Relaxed crystal structures

Hf2CoRhSb2 (I-42d), relaxed in r2SCAN:
{"group": "I-42d", "cell": {"a": 6.161, "c": 12.276}, "sites": [["Co", "4a", 0, 0, 0], ["Rh", "4b", 0, 0, 0.5], ["Hf", "8d", 0.2436, 0.25, 0.125], ["Sb", "8d", 0.7604, 0.25, 0.125]]}

Hf3CoIr2Bi3 (Imm2), relaxed in r2SCAN:
{"group": "Imm2", "cell": {"a": 4.477, "b": 13.428, "c": 6.35}, "sites": [["Co", "2a", 0, 0, 0], ["Ir", "4d", 0, 0.3341, -0.0006], ["Hf", "2b", 0, 0.5, 0.2497], ["Hf", "4d", 0, 0.1653, 0.2494], ["Bi", "2b", 0, 0.5, 0.7321], ["Bi", "4d", 0, 0.1611, 0.7589]]}

Hf3CoRh2Bi3 (Imm2), relaxed in r2SCAN:
{"group": "Imm2", "cell": {"a": 4.457, "b": 13.37, "c": 6.319}, "sites": [["Co", "2a", 0, 0, 0], ["Rh", "4d", 0, 0.3341, -0.0033], ["Hf", "2b", 0, 0.5, 0.2516], ["Hf", "4d", 0, 0.1647, 0.2457], ["Bi", "2b", 0, 0.5, 0.7358], ["Bi", "4d", 0, 0.1623, 0.7542]]}

Hf3CoRh2Bi3 (I-4m2), relaxed in r2SCAN:
{"group": "I-4m2", "cell": {"a": 4.452, "c": 18.997}, "sites": [["Co", "2a", 0, 0, 0], ["Rh", "4e", 0, 0, 0.3348], ["Hf", "4f", 0, 0.5, 0.0806], ["Hf", "2d", 0, 0.5, 0.75], ["Bi", "4f", 0, 0.5, 0.9205], ["Bi", "2c", 0, 0.5, 0.25]]}

Hf3CoRh2Bi3 (Pnma), relaxed in r2SCAN:
{"group": "Pnma", "cell": {"a": 6.894, "b": 12.081, "c": 8.855}, "sites": [["Hf", "4c", 0.0015, 0.75, 0.645], ["Hf", "8d", -0.0021, 0.085, 0.6484], ["Co", "4c", 0.7399, 0.75, 0.0922], ["Rh", "8d", 0.7498, 0.0831, 0.0931], ["Bi", "4c", 0.1497, 0.75, 0.1133], ["Bi", "8d", 0.1556, 0.0876, 0.105]]}
